Relaxed point defects in GeCu2Se2Te (Cc)

Each is one defect in a periodic cell, named by the atoms that it adds and removes. Nearby atoms may have rearranged, and its site needn't be the most stable one. Unless it was free, the lattice is the bulk crystal's, which may come from another functional.

Cu in place of one Se atom (Cu17Ge8Se15Te8, charge -3), loosely relaxed in r2SCAN+rVV10:
48
Lattice="5.7356 -6.0204 -6.5826 5.7356 6.0204 -6.5826 8.0658 -6.0204 6.6077" pbc="T T T"
Ge 10.184 -1.098 -9.822
Se 8.926 -3.099 -9.3
Se 12.469 -1.132 -9.089
Te 9.003 1.085 -8.945
Cu 9.781 -3.695 -7.229
Cu 12.492 -0.939 -6.674
Ge 12.945 -4.988 -6.589
Cu 5.926 2.956 -6.643
Ge 6.435 -5.087 -6.204
Ge 8.958 1.13 -6.111
Te 8.182 -1.782 -5.963
Se 11.652 -3.07 -5.94
Se 8.162 3.515 -5.894
Se 15.148 -5.046 -5.756
Se 5.088 0.912 -5.72
Se 11.471 0.997 -5.746
Cu 8.503 -4.319 -5.265
Cu 11.524 -2.89 -3.505
Cu 4.349 0.973 -3.471
Cu 8.058 3.143 -3.535
Cu 14.683 -8.882 -3.397
Cu 14.728 -5.015 -3.38
Cu 4.439 -2.874 -3.425
Ge 8.024 -1.267 -3.397
Cu 11.266 1.022 -3.352
Ge 11.344 -7.039 -3.322
Cu 7.367 -5.076 -3.254
Te 9.9 -4.828 -2.989
Te 6.824 1.049 -2.692
Se 10.283 -1.038 -2.556
Se 10.236 -9.029 -2.52
Se 13.602 -6.944 -2.494
Se 6.638 -3.02 -2.456
Se 13.693 -3.035 -2.487
Se 3.301 -0.931 -2.502
Cu 10.504 -9.134 -0.106
Ge 10.731 -4.768 -0.082
Cu 6.872 -3.153 -0.06
Cu 10.175 -1.099 -0.141
Cu 3.072 -0.291 -0.097
Cu 13.772 -7.242 -0.01
Te 5.594 -1.021 0.583
Te 9.243 -7.045 0.692
Te 12.618 -1.07 0.744
Se 12.726 -9.206 0.811
Se 9.118 -2.996 0.799
Ge 9.106 -7.076 3.31
Te 7.918 -4.933 4.251

Cu in place of one Se atom (Cu17Ge8Se15Te8, charge -4, atomic moments summing to 0.7 μB), loosely relaxed in r2SCAN+rVV10:
48
Lattice="5.7356 -6.0204 -6.5826 5.7356 6.0204 -6.5826 8.0658 -6.0204 6.6077" pbc="T T T"
Ge 10.175 -1.1 -9.847
Se 8.923 -3.065 -9.294
Se 12.462 -1.075 -9.112
Te 9.001 1.085 -8.945
Cu 9.801 -3.883 -7.3
Cu 12.481 -0.901 -6.702
Cu 5.912 2.938 -6.655
Ge 12.941 -4.975 -6.559
Ge 8.926 1.128 -6.107
Se 11.647 -3.044 -5.982
Te 8.205 -1.857 -5.962
Ge 6.49 -5.101 -5.935
Se 8.15 3.521 -5.912
Se 15.152 -5.038 -5.755
Se 5.106 0.9 -5.687
Se 11.447 1.002 -5.746
Cu 8.631 -4.362 -5.294
Cu 4.454 -2.902 -3.452
Cu 11.481 -2.915 -3.538
Cu 8.047 3.181 -3.544
Cu 14.66 -8.911 -3.375
Cu 7.231 -5.005 -3.418
Cu 14.722 -5.009 -3.372
Ge 8.013 -1.253 -3.411
Cu 4.38 1.012 -3.42
Ge 11.34 -7.021 -3.309
Cu 11.3 1.017 -3.34
Te 9.839 -4.836 -3.005
Te 6.849 1.079 -2.654
Se 3.311 -0.955 -2.565
Se 10.278 -1.038 -2.557
Se 10.234 -9.025 -2.533
Se 13.605 -6.942 -2.475
Se 13.67 -3.024 -2.506
Se 6.627 -2.969 -2.405
Cu 3.123 -0.287 -0.174
Cu 10.462 -9.094 -0.105
Ge 10.785 -4.778 -0.09
Cu 10.155 -1.107 -0.14
Cu 13.801 -7.262 0.021
Cu 6.904 -3.169 -0.019
Te 5.628 -1.045 0.612
Te 9.223 -7 0.682
Te 12.608 -1.07 0.734
Se 12.691 -9.207 0.79
Se 9.15 -3.026 0.814
Ge 9.092 -7.043 3.311
Te 7.921 -4.946 4.307

Cu in place of one Te atom (Cu17Ge8Se16Te7, charge -1), loosely relaxed in r2SCAN+rVV10:
48
Lattice="5.7356 -6.0204 -6.5826 5.7356 6.0204 -6.5826 8.0658 -6.0204 6.6077" pbc="T T T"
Ge 10.372 -1.045 -9.763
Te 9.139 1.197 -9.186
Se 12.671 -1.035 -9.119
Se 9.1 -2.963 -9.023
Cu 9.26 -3.223 -6.686
Cu 12.436 -0.92 -6.725
Ge 12.688 -4.9 -6.555
Ge 5.786 -4.874 -6.491
Ge 8.961 0.865 -6.488
Cu 7.935 -1.173 -5.919
Se 8.059 -5.032 -5.784
Se 14.978 -4.974 -5.833
Se 11.463 -2.924 -5.84
Se 11.35 0.973 -5.807
Se 8.041 3.032 -5.832
Ge 8.069 -1.379 -3.586
Cu 7.852 -5.003 -3.381
Cu 14.811 -4.993 -3.446
Cu 4.731 -2.826 -3.41
Cu 11.562 -2.828 -3.424
Cu 11.265 0.931 -3.411
Cu 4.434 1.106 -3.354
Cu 8.083 3.087 -3.43
Ge 11.57 -7.148 -3.138
Te 10.296 -4.884 -2.551
Te 6.887 0.981 -2.628
Se 10.316 -9.092 -2.501
Se 13.91 -6.997 -2.52
Se 13.77 -3.055 -2.511
Se 3.508 -0.956 -2.53
Se 10.26 -1.045 -2.542
Se 6.864 -3.083 -2.408
Cu 13.562 -6.962 -0.181
Cu 10.456 -9.098 -0.107
Cu 13.891 -3.063 -0.102
Cu 3.308 -1.019 -0.139
Cu 10.107 -1.005 -0.141
Cu 6.897 -3.214 -0.027
Ge 10.431 -4.882 0.117
Te 9.116 -7.108 0.748
Se 12.704 -8.893 0.802
Se 12.743 -4.962 0.826
Se 9.152 -2.983 0.796
Te 5.707 -1.115 0.778
Te 12.535 -1.083 0.754
Cu 9.264 -2.914 3.174
Ge 9.278 -7.14 3.422
Te 7.947 -4.919 4.038

Cu in place of one Te atom (Cu17Ge8Se16Te7, charge -3), loosely relaxed in r2SCAN+rVV10:
48
Lattice="5.7356 -6.0204 -6.5826 5.7356 6.0204 -6.5826 8.0658 -6.0204 6.6077" pbc="T T T"
Ge 10.347 -1.093 -9.776
Se 9.068 -3.05 -9.16
Se 12.636 -1.043 -9.117
Te 9.108 1.126 -9.106
Cu 9.435 -3.532 -6.908
Cu 12.427 -0.98 -6.724
Cu 5.998 2.921 -6.675
Ge 5.722 -4.94 -6.496
Ge 12.769 -4.858 -6.491
Ge 9.061 0.928 -6.355
Se 7.988 -4.952 -5.751
Se 15.045 -4.892 -5.783
Se 11.441 -2.949 -5.808
Se 11.425 0.983 -5.805
Se 8.221 3.186 -5.836
Se 5.347 0.824 -5.696
Cu 7.371 -0.368 -5.477
Ge 8.066 -1.354 -3.531
Cu 14.787 -4.94 -3.406
Cu 4.646 -2.873 -3.374
Cu 11.509 -2.876 -3.391
Cu 11.221 0.933 -3.409
Cu 4.457 1.059 -3.44
Cu 8.068 3.083 -3.432
Cu 7.824 -5.007 -3.333
Ge 11.456 -7.088 -3.188
Se 13.788 -6.966 -2.598
Se 3.448 -0.945 -2.609
Se 10.295 -9.078 -2.503
Te 10.234 -4.889 -2.477
Se 13.741 -3.02 -2.469
Se 10.258 -1.046 -2.482
Te 6.88 0.995 -2.523
Se 6.801 -3.071 -2.411
Cu 13.402 -7.156 -0.315
Cu 3.266 -0.812 -0.239
Cu 10.428 -8.983 -0.119
Cu 10.121 -0.975 -0.058
Cu 6.754 -3.099 -0.044
Ge 10.609 -4.544 0.334
Te 9.139 -6.94 0.711
Te 5.632 -0.997 0.737
Se 12.64 -8.989 0.833
Se 8.922 -2.822 0.822
Te 12.555 -1.209 0.75
Cu 9.154 -2.891 3.182
Ge 9.221 -7.135 3.318
Te 7.913 -4.921 4.046

Cu in place of one Ge atom (Cu17Ge7Se16Te8, charge -3), loosely relaxed in r2SCAN+rVV10:
48
Lattice="5.7356 -6.0204 -6.5826 5.7356 6.0204 -6.5826 8.0658 -6.0204 6.6077" pbc="T T T"
Cu 13.822 -2.872 -10.012
Ge 10.315 -1.182 -9.901
Te 9.113 1.107 -9.159
Se 9.114 -3.078 -9.066
Se 12.598 -1.007 -9.144
Cu 12.433 -0.955 -6.756
Cu 9.302 -3.194 -6.664
Cu 5.823 -4.897 -6.488
Ge 12.703 -4.894 -6.451
Ge 9.162 1.119 -6.483
Te 7.948 -1.187 -5.866
Se 8.074 -4.998 -5.806
Se 15.002 -4.991 -5.837
Se 11.51 -2.928 -5.791
Se 11.471 1.011 -5.822
Se 7.989 3.119 -5.836
Cu 7.837 -5.017 -3.461
Cu 4.599 -2.849 -3.49
Cu 14.762 -5.02 -3.435
Cu 11.55 -2.908 -3.38
Cu 4.384 1.002 -3.44
Cu 11.352 0.964 -3.419
Ge 11.551 -7.168 -3.163
Ge 8.073 -1.171 -3.201
Te 6.818 1.106 -2.552
Se 10.303 -9.11 -2.533
Se 13.843 -7.03 -2.503
Te 10.241 -4.92 -2.526
Se 6.8 -3.084 -2.52
Se 13.778 -3.049 -2.504
Se 3.426 -1.003 -2.534
Se 10.36 -1.015 -2.514
Cu 10.434 -9.105 -0.117
Cu 13.574 -7.083 -0.089
Cu 6.944 -3.15 -0.137
Cu 13.817 -3.075 -0.086
Cu 10.203 -1.011 -0.099
Cu 3.281 -0.929 -0.123
Ge 10.44 -4.87 0.143
Te 9.112 -7.106 0.707
Te 12.616 -0.99 0.718
Se 12.611 -9.047 0.768
Se 12.731 -5.014 0.785
Se 9.15 -2.948 0.776
Te 5.689 -1.132 0.759
Cu 9.237 -2.945 3.178
Ge 9.191 -7.062 3.383
Te 7.966 -4.933 4.136

Cu in place of one Ge atom (Cu17Ge7Se16Te8, charge -2, atomic moments summing to 0.9 μB), loosely relaxed in r2SCAN+rVV10:
48
Lattice="5.7356 -6.0204 -6.5826 5.7356 6.0204 -6.5826 8.0658 -6.0204 6.6077" pbc="T T T"
Cu 13.829 -2.88 -9.996
Ge 10.319 -1.176 -9.897
Se 9.115 -3.078 -9.078
Se 12.604 -1.009 -9.138
Te 9.112 1.098 -9.14
Cu 12.432 -0.966 -6.752
Cu 9.283 -3.206 -6.673
Cu 5.797 -4.856 -6.476
Ge 12.698 -4.891 -6.459
Ge 9.172 1.122 -6.47
Te 7.947 -1.176 -5.862
Se 8.055 -5.01 -5.834
Se 15.001 -4.993 -5.841
Se 11.489 -2.932 -5.799
Se 11.485 1.006 -5.814
Se 7.99 3.115 -5.822
Cu 7.851 -5.036 -3.475
Cu 4.599 -2.857 -3.467
Cu 14.771 -5.023 -3.439
Cu 11.562 -2.89 -3.388
Cu 4.388 1.003 -3.448
Cu 11.35 0.967 -3.416
Ge 11.546 -7.171 -3.173
Ge 8.071 -1.164 -3.199
Te 10.252 -4.915 -2.554
Te 6.813 1.103 -2.552
Se 10.311 -9.116 -2.517
Se 13.837 -7.028 -2.51
Se 6.811 -3.1 -2.542
Se 13.78 -3.057 -2.5
Se 3.435 -1 -2.532
Se 10.359 -1.013 -2.512
Cu 6.954 -3.169 -0.154
Cu 10.421 -9.092 -0.105
Cu 13.582 -7.072 -0.097
Cu 13.822 -3.079 -0.082
Cu 10.204 -1.014 -0.1
Cu 3.292 -0.939 -0.118
Ge 10.422 -4.881 0.128
Te 9.102 -7.099 0.734
Te 5.702 -1.138 0.743
Te 12.616 -0.99 0.723
Se 12.603 -9.017 0.779
Se 12.709 -5.011 0.774
Se 9.153 -2.953 0.771
Cu 9.236 -2.939 3.172
Ge 9.195 -7.067 3.405
Te 7.97 -4.91 4.146

Ge in place of one Se atom (Cu16Ge9Se15Te8, charge -2), loosely relaxed in r2SCAN+rVV10:
48
Lattice="5.7356 -6.0204 -6.5826 5.7356 6.0204 -6.5826 8.0658 -6.0204 6.6077" pbc="T T T"
Ge 10.31 -1.063 -9.79
Se 9.157 -3.102 -9.27
Se 12.589 -1.032 -9.073
Te 9.021 1.09 -8.997
Cu 9.544 -3.803 -7.039
Cu 16.015 -3.037 -6.704
Cu 12.303 -0.909 -6.697
Cu 5.909 3.076 -6.712
Ge 12.812 -4.941 -6.562
Ge 5.809 -4.791 -6.39
Ge 8.837 1.145 -6.186
Se 11.551 -3.036 -5.889
Te 8.083 -1.792 -5.932
Se 8.128 3.547 -5.94
Se 15.036 -5.028 -5.817
Se 11.307 0.999 -5.748
Ge 8.096 -4.823 -5.516
Cu 4.524 0.997 -3.591
Cu 8.1 3.229 -3.569
Cu 11.57 -2.914 -3.479
Cu 14.755 -5.023 -3.429
Cu 4.539 -2.932 -3.381
Ge 8.045 -1.313 -3.324
Cu 11.221 0.977 -3.348
Ge 11.525 -7.127 -3.185
Cu 7.778 -4.967 -3.204
Te 6.941 1.079 -2.686
Se 3.464 -0.922 -2.641
Se 10.25 -9.045 -2.517
Se 13.818 -7.035 -2.517
Te 10.253 -4.886 -2.498
Se 13.772 -3.029 -2.526
Se 10.312 -1.087 -2.547
Se 6.705 -3.042 -2.356
Cu 3.398 -0.428 -0.278
Cu 10.133 -1.049 -0.155
Cu 13.738 -7.168 -0.079
Cu 6.899 -3.259 0.02
Ge 10.593 -4.897 0.151
Te 9.052 -7.023 0.732
Se 12.978 -5 0.675
Te 5.739 -1.099 0.728
Te 12.534 -1.026 0.743
Se 12.465 -8.964 0.817
Se 9.183 -3.02 0.761
Cu 9.21 -2.921 3.161
Ge 9.208 -7.075 3.38
Te 7.889 -4.892 4.084

Ge in place of one Te atom (Cu16Ge9Se16Te7, charge -2), relaxed in r2SCAN+rVV10:
48
Lattice="5.7356 -6.0204 -6.5826 5.7356 6.0204 -6.5826 8.0658 -6.0204 6.6077" pbc="T T T"
Ge 10.368 -1.119 -9.764
Se 9.157 -3.08 -9.11
Se 12.662 -1.01 -9.111
Te 9.118 1.105 -9.085
Cu 16.139 -3.134 -6.715
Cu 9.18 -3 -6.694
Cu 12.428 -0.996 -6.699
Ge 5.795 -4.876 -6.473
Ge 12.685 -4.844 -6.498
Ge 9.13 0.903 -6.367
Ge 7.904 -1.183 -5.96
Se 8.091 -4.985 -5.841
Se 14.971 -5.009 -5.794
Se 11.391 -2.94 -5.8
Se 11.493 1.041 -5.844
Se 8.053 3.03 -5.836
Ge 8.098 -1.166 -3.515
Cu 11.293 0.977 -3.451
Cu 15 -8.887 -3.372
Cu 14.785 -5.051 -3.392
Cu 7.845 -5.005 -3.439
Cu 4.663 -2.912 -3.42
Cu 11.543 -2.857 -3.397
Cu 4.43 0.991 -3.447
Cu 8.065 3.098 -3.431
Ge 11.542 -7.154 -3.189
Se 3.481 -1.012 -2.55
Te 6.848 1.036 -2.566
Se 10.293 -9.092 -2.529
Se 13.814 -7.025 -2.458
Te 10.267 -4.901 -2.536
Se 13.763 -3.078 -2.508
Se 6.882 -3.015 -2.532
Se 10.317 -1.001 -2.526
Cu 3.254 -1 -0.15
Cu 6.946 -3.103 -0.142
Cu 13.891 -3.143 -0.096
Cu 10.157 -0.996 -0.131
Cu 13.746 -7.016 -0.037
Ge 10.418 -4.84 0.149
Te 9.129 -7.116 0.743
Te 5.673 -1.072 0.719
Se 12.616 -8.968 0.784
Se 12.734 -5.042 0.77
Se 9.13 -2.915 0.813
Te 12.582 -1.117 0.752
Ge 9.256 -7.158 3.404
Te 7.975 -4.904 4.044

Ge in place of one Cu atom (Cu15Ge9Se16Te8, charge +3), loosely relaxed in r2SCAN+rVV10:
48
Lattice="5.7356 -6.0204 -6.5826 5.7356 6.0204 -6.5826 8.0658 -6.0204 6.6077" pbc="T T T"
Ge 10.347 -1.151 -9.677
Se 9.124 -3.097 -9.088
Se 12.654 -1.02 -9.125
Te 9.116 1.12 -9.129
Cu 12.398 -0.967 -6.754
Cu 9.247 -3.151 -6.695
Ge 12.578 -4.905 -6.51
Ge 5.787 -4.768 -6.548
Ge 9.211 1.136 -6.466
Se 8.045 -5.016 -5.834
Se 14.949 -4.937 -5.785
Se 11.457 -2.926 -5.799
Te 7.966 -1.126 -5.829
Se 11.498 1.012 -5.786
Se 7.994 3.084 -5.809
Cu 7.818 -5.044 -3.458
Cu 4.4 1.003 -3.452
Cu 15.007 -8.894 -3.383
Cu 14.788 -5.053 -3.395
Cu 4.656 -2.878 -3.392
Cu 11.548 -2.931 -3.409
Cu 11.29 1.026 -3.399
Cu 8.107 3.141 -3.425
Ge 11.555 -7.169 -3.192
Ge 7.959 -1.148 -3.182
Te 10.241 -4.94 -2.595
Se 13.768 -3.078 -2.566
Se 10.367 -1.016 -2.579
Te 6.803 1.15 -2.567
Se 10.29 -9.064 -2.493
Se 13.826 -7.032 -2.512
Se 6.841 -3.12 -2.493
Se 3.489 -0.997 -2.548
Cu 13.907 -3.188 -0.194
Cu 3.228 -0.988 -0.174
Cu 10.406 -9.094 -0.104
Cu 13.616 -7.031 -0.123
Cu 6.928 -3.125 -0.115
Ge 10.181 -0.997 -0.12
Ge 10.5 -4.982 0.033
Te 9.072 -7.086 0.748
Te 5.629 -1.127 0.742
Te 12.706 -1.138 0.749
Se 12.593 -8.941 0.832
Se 12.739 -5.01 0.779
Se 9.144 -3.029 0.802
Ge 9.28 -7.152 3.406
Te 7.977 -4.913 3.999

Ge in place of one Cu atom (Cu15Ge9Se16Te8, charge +1), relaxed in r2SCAN+rVV10:
48
Lattice="5.7356 -6.0204 -6.5826 5.7356 6.0204 -6.5826 8.0658 -6.0204 6.6077" pbc="T T T"
Ge 10.389 -1.037 -9.802
Se 9.03 -2.962 -9.312
Se 12.649 -1.036 -9.066
Te 9.087 1.164 -9.128
Ge 9.801 -4.396 -7.317
Cu 12.419 -0.968 -6.676
Ge 5.662 -4.833 -6.497
Ge 9.206 1.119 -6.468
Ge 12.813 -4.896 -6.45
Te 8.07 -1.206 -5.891
Se 15.064 -4.994 -5.786
Se 11.511 -2.966 -5.789
Se 11.494 1.041 -5.807
Se 8.004 3.088 -5.828
Se 7.884 -5.002 -5.651
Cu 14.818 -8.835 -3.456
Cu 14.749 -5.003 -3.415
Cu 11.533 -2.852 -3.39
Cu 4.629 -2.847 -3.424
Cu 4.411 1.022 -3.445
Cu 11.262 1.023 -3.423
Cu 8.104 3.156 -3.448
Ge 8.086 -1.15 -3.25
Cu 7.795 -4.999 -3.224
Ge 11.508 -7.116 -3.126
Te 6.873 1.12 -2.564
Se 10.28 -9.062 -2.495
Se 13.787 -6.96 -2.474
Te 10.248 -4.866 -2.513
Se 6.804 -3.005 -2.48
Se 13.739 -3.048 -2.512
Se 3.416 -0.987 -2.539
Se 10.353 -0.983 -2.52
Cu 10.397 -9.087 -0.113
Cu 13.718 -6.992 -0.051
Cu 6.913 -3.098 -0.095
Cu 13.87 -3.104 -0.124
Cu 10.163 -1.001 -0.138
Cu 3.238 -0.916 -0.105
Ge 10.412 -4.86 0.14
Te 12.565 -1.098 0.735
Se 12.585 -8.892 0.801
Te 9.105 -7.087 0.757
Se 12.722 -4.988 0.777
Se 9.132 -2.934 0.759
Te 5.69 -1.066 0.796
Ge 9.196 -7.119 3.403
Te 7.933 -4.87 4.04
